Relaxed point defects in Ba3Si6O9N4 (P3)

Each is one defect in a periodic cell, named by the atoms that it adds and removes. Nearby atoms may have rearranged, and its site needn't be the most stable one. Unless it was free, the lattice is the bulk crystal's, which may come from another functional.

One O vacancy (Ba9N12O26Si18, charge +2), loosely relaxed in r2SCAN:
65
Lattice="3.6278 -6.2835 6.7957 -7.2555 0 6.7957 -3.6278 -6.2835 -6.7957" pbc="T T T"
Si -5.333 -6.55 -3.483
Si -2.606 -7.642 -3.388
Si -3.044 -4.722 -3.438
N -3.642 -6.292 -3.053
N -3.066 -9.007 -2.472
N -6.257 -5.468 -2.503
N -1.646 -4.44 -2.351
O -5.081 -3.897 -0.581
O -1.43 -10.198 -0.524
O -4.975 -8.733 -0.517
O -8.1 -6.187 -0.544
O -1.224 -2.434 -0.495
Ba -3.781 -6.285 0.001
Ba -7.26 -8.386 0.864
Ba -3.601 -2.065 0.866
Ba 0.049 -8.523 0.998
Ba -7.221 -4.074 1.1
Ba -3.63 -10.493 1.284
Ba 0.067 -4.055 1.427
O -2.499 -7.995 1.704
O -2.604 -4.507 1.717
O -5.778 -6.257 1.798
O -9.733 -7.943 1.852
O -9.778 -4.535 1.865
Si -2.546 -7.632 3.267
Si -5.281 -6.558 3.285
Si -2.978 -4.706 3.264
O -0.653 -9.984 3.648
O -5.574 -8.123 3.643
N -3.619 -6.295 3.593
O -7.921 -10 3.665
O 1.692 -8.142 3.708
O -1.076 -7.061 3.733
O -4.246 -3.721 3.675
O -1.916 -1.859 3.685
O -4.721 -0.761 3.68
O -8.369 -7.122 4.014
N -3.068 -8.973 4.237
N -6.671 -2.695 4.217
N -5.27 -10.732 4.272
Si -7.811 -5.678 4.319
N 1.015 -5.48 4.307
N -1.622 -4.457 4.302
N -6.188 -5.475 4.373
Si -4.276 -12.113 4.709
Si -1.933 -10.195 4.691
Si -4.764 -9.13 4.682
Si 1.732 -3.944 4.747
Si -5.494 -3.843 4.73
Si -0.625 -5.839 4.75
Si -1.137 -2.86 4.752
Si -8.322 -2.773 4.76
O -4.988 -8.724 6.212
O -0.836 -6.176 6.293
O -5.139 -3.863 6.275
Ba -7.214 -12.54 6.771
Ba -3.616 -6.265 6.767
O -2.535 -8.018 8.483
O -5.778 -6.364 8.529
O -2.668 -4.47 8.516
O 1.639 -6.332 8.554
Si -2.571 -7.613 10.026
Si -5.354 -6.546 10.069
Si -3.028 -4.701 10.056
N -3.656 -6.3 10.37

One O vacancy (Ba9N12O26Si18, charge -2), loosely relaxed in r2SCAN:
65
Lattice="3.6278 -6.2835 6.7957 -7.2555 0 6.7957 -3.6278 -6.2835 -6.7957" pbc="T T T"
Si -2.503 -7.574 -3.503
Si -5.326 -6.536 -3.53
Si -3.019 -4.693 -3.534
N -3.655 -6.283 -3.205
N -3.033 -8.944 -2.528
N -6.237 -5.469 -2.504
N -1.735 -4.428 -2.472
O -1.483 -10.192 -0.555
O -4.933 -8.723 -0.565
O -8.098 -6.207 -0.555
O -5.08 -3.888 -0.59
O -1.354 -2.349 -0.41
Ba -3.62 -6.244 -0.091
Ba 0.012 -8.395 0.849
Ba -7.266 -8.373 0.916
Ba -3.637 -2.086 0.883
Ba 0.009 -4.158 1.227
Ba -3.633 -10.439 1.254
Ba -7.248 -4.228 1.417
O -2.517 -8.005 1.71
O -5.628 -6.346 1.691
O -2.73 -4.458 1.773
Si -2.553 -7.612 3.265
Si -5.316 -6.555 3.257
Si -3.076 -4.668 3.334
O -0.702 -9.998 3.572
O -5.522 -8.169 3.594
N -3.62 -6.308 3.62
O -4.688 -0.7 3.62
O -7.883 -9.985 3.677
O -8.323 -6.953 3.678
O -1.07 -7.044 3.709
O -1.936 -1.837 3.663
O 1.784 -8.161 3.847
O -4.32 -3.741 3.819
N -3.045 -8.967 4.237
N -5.243 -10.723 4.289
N -6.2 -5.534 4.266
N 1.023 -5.469 4.297
N -1.618 -4.432 4.279
N -6.605 -2.594 4.334
Si -4.25 -12.106 4.708
Si -1.91 -10.193 4.677
Si -4.731 -9.119 4.684
Si -0.625 -5.808 4.714
Si 1.714 -3.909 4.697
Si -1.097 -2.83 4.691
Si -5.72 -3.985 4.911
Si -8.217 -3.002 4.941
Si -7.818 -5.628 5.065
O -4.946 -8.728 6.217
O -0.853 -6.163 6.259
O -4.977 -3.953 6.364
Ba -3.66 -6.274 6.746
O -6.279 -10.764 8.501
O -2.574 -8.041 8.524
O 1.535 -6.307 8.527
O -2.626 -4.475 8.533
O -6.179 -1.731 8.533
O -5.699 -6.446 8.588
Si -2.555 -7.617 10.073
Si -5.315 -6.625 10.144
Si -3.003 -4.697 10.073
N -3.618 -6.272 10.406
Ba -3.648 -6.323 13.526

One O vacancy (Ba9N12O26Si18, charge -4), loosely relaxed in r2SCAN:
65
Lattice="3.6278 -6.2835 6.7957 -7.2555 0 6.7957 -3.6278 -6.2835 -6.7957" pbc="T T T"
Si -3.267 -4.509 -3.731
Si -5.342 -6.538 -3.557
Si -2.528 -7.524 -3.529
N -3.676 -6.264 -3.309
N -1.79 -4.379 -2.652
N -3.017 -8.904 -2.524
N -6.182 -5.468 -2.503
Si -1.899 -10.153 -2.095
Si -7.798 -5.828 -2.057
O -8.075 -6.34 -0.572
O -1.503 -10.191 -0.546
O -4.913 -8.786 -0.548
O -0.997 -6.262 -0.536
O -1.361 -2.394 -0.468
O -5.671 -4.01 -0.248
Ba -3.681 -6.243 -0.145
Ba -3.744 -2.175 0.683
Ba 0.046 -8.411 0.805
Ba -7.234 -8.401 0.892
Ba -0.066 -4.222 1.134
Ba -3.496 -10.455 1.378
Ba -7.316 -4.238 1.562
O -2.532 -7.971 1.7
O -5.619 -6.432 1.717
O -2.776 -4.443 1.766
Si -2.506 -7.638 3.268
Si -5.27 -6.605 3.27
Si -3.083 -4.669 3.33
O -5.44 -8.21 3.628
O -1.018 -7.013 3.643
N -3.585 -6.317 3.645
O -4.661 -0.664 3.614
O -7.826 -9.937 3.737
O -8.34 -6.918 3.714
O -1.938 -1.84 3.704
O 1.798 -8.099 3.814
O -4.334 -3.771 3.847
N -1.603 -4.422 4.242
N -2.916 -8.979 4.259
N -6.206 -5.583 4.26
N 1.041 -5.42 4.265
N -6.599 -2.569 4.29
N -5.182 -10.713 4.379
Si -4.589 -9.119 4.732
Si -0.603 -5.788 4.672
Si -1.081 -2.827 4.693
Si -7.901 -5.566 4.812
Si -1.678 -10.207 4.936
Si -5.78 -3.994 4.897
Si -8.237 -3.016 4.858
O -4.872 -8.625 6.223
O -0.842 -6.157 6.208
O -5.042 -3.972 6.359
Ba -3.614 -6.247 6.762
Ba -7.256 -0.068 6.755
O -6.186 -10.886 8.318
O -2.566 -7.946 8.521
O 1.453 -6.455 8.492
O -6.112 -1.78 8.539
O -5.64 -6.379 8.569
O -2.562 -4.443 8.603
Si -2.523 -7.562 10.074
Si -5.276 -6.567 10.126
Si -2.936 -4.653 10.147
N -3.588 -6.223 10.45

One O vacancy (Ba9N12O26Si18, charge -3, atomic moments summing to 0.4 μB), loosely relaxed in r2SCAN:
65
Lattice="3.6278 -6.2835 6.7957 -7.2555 0 6.7957 -3.6278 -6.2835 -6.7957" pbc="T T T"
Si -2.493 -7.507 -3.468
Si -5.347 -6.625 -3.5
Si -3.266 -4.585 -3.373
N -3.693 -6.28 -3.174
N -2.985 -8.897 -2.54
N -6.216 -5.53 -2.471
N -1.871 -4.388 -2.382
Si -7.867 -5.832 -2.088
O -1.341 -10.237 -0.577
O -4.981 -8.623 -0.556
O -5.07 -3.908 -0.584
O -8.128 -6.159 -0.54
O -0.957 -6.211 -0.406
O -1.268 -2.307 -0.428
Ba -3.611 -6.263 -0.054
Ba -0.015 -12.551 -0.004
Ba 0.046 -8.316 0.644
Ba -3.614 -2.12 0.839
Ba -7.24 -8.379 0.86
Ba -3.611 -10.463 1.063
Ba 0.012 -4.175 1.221
Ba -7.319 -4.165 1.366
O -2.443 -8.047 1.676
O -5.706 -6.308 1.733
O -9.697 -7.909 1.766
O -2.732 -4.449 1.753
O 0.718 -10.584 1.863
Si -2.476 -7.631 3.225
Si -5.3 -6.59 3.263
Si -3.088 -4.691 3.305
O -5.459 -8.216 3.558
N -3.6 -6.352 3.563
O -7.901 -10.004 3.683
O -1.03 -7.013 3.689
O -1.89 -1.926 3.68
O -4.664 -0.754 3.662
O 1.792 -8.172 3.82
O -8.35 -6.852 3.833
O -4.373 -3.812 3.782
N -5.21 -10.743 4.243
N -2.92 -9.03 4.161
N 1.054 -5.509 4.232
N -6.62 -2.634 4.232
N -1.674 -4.46 4.281
N -6.177 -5.637 4.365
Si -1.757 -10.275 4.627
Si -4.612 -9.171 4.612
Si 1.654 -3.943 4.734
Si -0.587 -5.752 4.751
Si -1.017 -2.917 4.766
Si -7.856 -5.538 4.944
Si -5.762 -4.008 4.888
Si -8.21 -2.99 4.915
O -4.808 -8.774 6.154
O -0.883 -6.302 6.239
O -5.014 -3.918 6.338
Ba -3.615 -6.249 6.699
O -2.534 -8.015 8.485
O -5.617 -6.469 8.527
O -2.641 -4.468 8.517
O 1.516 -6.376 8.553
Si -2.529 -7.617 10.043
Si -5.281 -6.643 10.095
Si -3.011 -4.688 10.064
N -3.588 -6.285 10.396

One O vacancy (Ba9N12O26Si18, charge -1, atomic moments summing to 0.4 μB), loosely relaxed in r2SCAN:
65
Lattice="3.6278 -6.2835 6.7957 -7.2555 0 6.7957 -3.6278 -6.2835 -6.7957" pbc="T T T"
Si -2.542 -7.564 -3.478
Si -5.35 -6.582 -3.498
Si -3.241 -4.6 -3.362
N -3.684 -6.297 -3.146
N -3.032 -8.95 -2.531
N -6.22 -5.515 -2.457
N -1.767 -4.394 -2.435
Si -7.87 -5.829 -2.053
Si -1.052 -2.881 -1.965
O -1.489 -10.206 -0.57
O -4.932 -8.753 -0.559
O -5.057 -3.889 -0.562
O -0.943 -6.229 -0.474
O -8.121 -6.149 -0.505
O -1.317 -2.315 -0.478
Ba -0.028 -12.531 0.008
Ba -3.63 -6.27 -0.041
Ba 0.036 -8.324 0.697
Ba -7.249 -8.378 0.874
Ba -3.629 -2.103 0.881
Ba 0.01 -4.173 1.163
Ba -3.617 -10.46 1.252
Ba -7.322 -4.167 1.347
O -2.488 -8.032 1.685
O -5.692 -6.322 1.741
O -9.754 -7.964 1.764
O -2.675 -4.464 1.758
O 0.7 -10.602 1.869
Si -2.517 -7.639 3.236
Si -5.307 -6.562 3.279
Si -3.026 -4.699 3.303
O -5.472 -8.174 3.624
N -3.601 -6.325 3.601
O -7.86 -9.974 3.68
O -1.038 -7.06 3.677
O -4.306 -3.769 3.742
O -1.946 -1.89 3.661
O -4.69 -0.762 3.717
O 1.739 -8.128 3.77
O -8.356 -6.94 3.782
N -2.935 -9.03 4.177
N -5.203 -10.735 4.257
N -6.221 -5.539 4.324
N 1.03 -5.458 4.254
N -1.614 -4.461 4.293
N -6.652 -2.664 4.268
Si -1.752 -10.263 4.656
Si -4.627 -9.157 4.657
Si -0.601 -5.832 4.698
Si 1.724 -3.911 4.681
Si -1.094 -2.856 4.698
Si -7.9 -5.68 4.835
Si -5.619 -3.959 4.804
O -4.819 -8.772 6.198
O -0.809 -6.197 6.241
O -5.005 -3.914 6.292
Ba -3.599 -6.264 6.747
O -2.542 -8.016 8.527
O -5.647 -6.397 8.533
O -2.631 -4.477 8.526
O 1.527 -6.342 8.556
Si -2.551 -7.62 10.082
Si -5.302 -6.575 10.09
Si -2.984 -4.696 10.072
N -3.61 -6.276 10.423

One O vacancy (Ba9N12O26Si18, charge +1, atomic moments summing to 0.4 μB), loosely relaxed in r2SCAN:
65
Lattice="3.6278 -6.2835 6.7957 -7.2555 0 6.7957 -3.6278 -6.2835 -6.7957" pbc="T T T"
Si -2.575 -7.622 -3.457
Si -5.317 -6.538 -3.412
Si -3.007 -4.7 -3.411
N -3.636 -6.282 -3.061
N -3.043 -8.961 -2.466
N -1.583 -4.439 -2.478
N -6.239 -5.477 -2.366
Si -7.926 -5.818 -2.009
Si -1.104 -2.828 -2.032
O -1.497 -10.207 -0.504
O -4.958 -8.762 -0.509
O -8.163 -6.153 -0.47
O -0.852 -6.2 -0.497
O -1.355 -2.452 -0.501
Ba -3.587 -6.398 0.036
Ba -7.286 -8.379 0.907
Ba -0.018 -8.384 0.897
Ba -3.576 -2.014 1.011
Ba -3.679 -10.473 1.272
Ba -0.004 -4.187 1.331
Ba -7.391 -4.201 1.41
O -2.703 -4.464 1.747
O 0.88 -10.748 1.826
O -2.566 -8.077 1.79
O -5.694 -6.298 1.757
Si -2.571 -7.617 3.322
Si -5.327 -6.522 3.303
Si -3.013 -4.689 3.306
N -3.633 -6.284 3.637
O -7.892 -9.993 3.718
O -5.561 -8.108 3.709
O 1.715 -8.136 3.702
O -8.339 -7.024 3.72
O -1.082 -7.049 3.714
O -4.256 -3.7 3.746
O -1.931 -1.844 3.725
O -4.705 -0.745 3.739
O -0.578 -9.973 3.932
N -5.247 -10.72 4.287
N -3.066 -8.943 4.343
N -6.233 -5.464 4.329
N 1.02 -5.476 4.312
N -1.607 -4.451 4.294
N -6.666 -2.668 4.339
Si -1.972 -10.187 4.75
Si -4.78 -9.121 4.75
Si -0.62 -5.837 4.741
Si 1.718 -3.925 4.749
Si -7.868 -5.83 4.764
Si -5.535 -3.912 4.77
Si -1.109 -2.855 4.75
O -4.966 -8.783 6.296
O -0.838 -6.213 6.28
O -5.125 -3.922 6.312
Ba -3.64 -6.28 6.809
Ba 3.577 -6.266 6.798
O -2.672 -4.475 8.543
O -2.525 -8.089 8.572
O -5.696 -6.354 8.554
O 1.551 -6.287 8.649
O -6.221 -1.717 8.583
Si -2.561 -7.638 10.114
Si -5.322 -6.548 10.097
Si -3.018 -4.702 10.087
N -3.628 -6.297 10.425

One O vacancy (Ba18N24O53Si36), relaxed in r2SCAN:
131
Lattice="0 -12.5669 0 -10.8833 -6.2835 0 0 0 -13.5915" pbc="T T T"
Ba -10.875 -14.671 -12.685
Ba -7.257 -8.37 -12.688
Ba -3.622 -2.094 -12.696
Ba -10.88 -10.471 -12.294
Ba -3.622 -10.468 -12.3
Ba -7.252 -4.209 -12.259
O -9.891 -17.046 -11.812
O -6.175 -14.32 -11.832
O -9.307 -12.631 -11.825
O -2.048 -12.618 -11.837
O -6.274 -10.763 -11.838
O -9.809 -8.033 -11.834
O -2.544 -8.035 -11.834
O -5.668 -6.347 -11.84
O -2.65 -4.474 -11.832
Si -10.234 -17.265 -10.261
Si -6.189 -13.912 -10.285
Si -8.943 -12.826 -10.279
Si -1.683 -12.818 -10.292
Si -6.625 -10.981 -10.292
Si -9.802 -7.612 -10.287
Si -2.562 -7.62 -10.289
Si -5.325 -6.531 -10.286
Si -3.002 -4.694 -10.286
O -9.174 -14.404 -9.859
O -4.703 -13.315 -9.881
N -7.251 -12.57 -9.948
O -7.88 -9.989 -9.887
O -0.623 -9.991 -9.877
O -5.546 -8.12 -9.886
O -8.322 -7.013 -9.902
O -1.075 -7.03 -9.879
N -10.882 -6.286 -9.939
N -3.626 -6.285 -9.948
O -4.253 -3.703 -9.87
O -1.917 -1.835 -9.889
N -6.664 -15.24 -9.285
N -9.859 -11.743 -9.282
N -2.604 -11.744 -9.289
N -5.234 -10.722 -9.292
N -10.287 -8.953 -9.292
N -3.036 -8.955 -9.289
N -6.24 -5.462 -9.292
N -1.605 -4.437 -9.29
N -8.867 -17.017 -9.238
Si -4.244 -12.104 -8.856
Si -9.156 -10.191 -8.857
Si -1.903 -10.194 -8.857
Si -4.729 -9.12 -8.858
Si -0.617 -5.819 -8.852
Si -5.542 -3.924 -8.853
Si -1.096 -2.835 -8.862
Si -8.354 -15.418 -8.836
Si -7.878 -5.892 -8.696
O -8.544 -15.028 -7.294
O -4.457 -12.465 -7.315
O -8.725 -10.19 -7.318
O -1.487 -10.2 -7.313
O -4.942 -8.757 -7.317
O -0.833 -6.183 -7.312
O -5.126 -3.913 -7.307
O -1.309 -2.461 -7.322
Ba -7.254 -12.57 -6.827
Ba -0.059 -12.562 -6.831
Ba -3.633 -6.277 -6.824
Ba -10.878 -14.66 -5.914
Ba -7.236 -8.411 -5.895
Ba -3.628 -2.098 -5.919
Ba -7.228 -16.695 -5.473
Ba -10.881 -10.471 -5.508
Ba -3.622 -10.468 -5.501
O -9.883 -17.065 -5.062
O -9.785 -8.012 -5.067
O -2.549 -8.029 -5.056
O -5.709 -6.336 -5.052
O -2.648 -4.472 -5.05
O -6.171 -14.302 -5.038
O -9.3 -12.621 -5.046
O -2.054 -12.624 -5.048
O -6.28 -10.758 -5.043
Si -10.249 -17.267 -3.514
Si -6.186 -13.899 -3.489
Si -8.943 -12.817 -3.5
Si -1.688 -12.819 -3.502
Si -6.626 -10.977 -3.495
Si -9.813 -7.618 -3.513
Si -2.564 -7.617 -3.511
Si -5.324 -6.533 -3.508
Si -3.001 -4.692 -3.505
N -7.253 -12.564 -3.151
N -10.88 -6.286 -3.167
N -3.632 -6.282 -3.174
O -9.171 -14.401 -3.095
O -4.701 -13.311 -3.083
O -7.883 -9.984 -3.097
O -0.625 -9.99 -3.119
O -5.546 -8.119 -3.105
O -8.331 -7.03 -3.092
O -1.08 -7.027 -3.098
O -4.258 -3.703 -3.098
O -1.921 -1.834 -3.097
N -8.863 -17.003 -2.507
N -6.664 -15.239 -2.501
N -9.864 -11.742 -2.502
N -2.603 -11.74 -2.503
N -5.233 -10.718 -2.501
N -10.293 -8.958 -2.524
N -3.034 -8.953 -2.512
N -6.235 -5.458 -2.501
N -1.611 -4.437 -2.502
Si -8.358 -15.404 -2.061
Si -4.242 -12.098 -2.059
Si -9.162 -10.192 -2.069
Si -1.896 -10.189 -2.077
Si -4.725 -9.116 -2.07
Si -7.875 -5.819 -2.063
Si -0.62 -5.82 -2.065
Si -5.53 -3.911 -2.061
Si -1.1 -2.836 -2.071
O -8.565 -15.04 -0.522
O -4.455 -12.46 -0.52
O -8.742 -10.19 -0.53
O -1.467 -10.189 -0.54
O -4.934 -8.747 -0.532
O -8.088 -6.18 -0.524
O -0.83 -6.187 -0.526
O -5.106 -3.912 -0.524
O -1.3 -2.467 -0.532
Ba -7.257 -12.57 -0.008
Ba -10.871 -6.278 -0.004
Ba -3.625 -6.281 -0.013
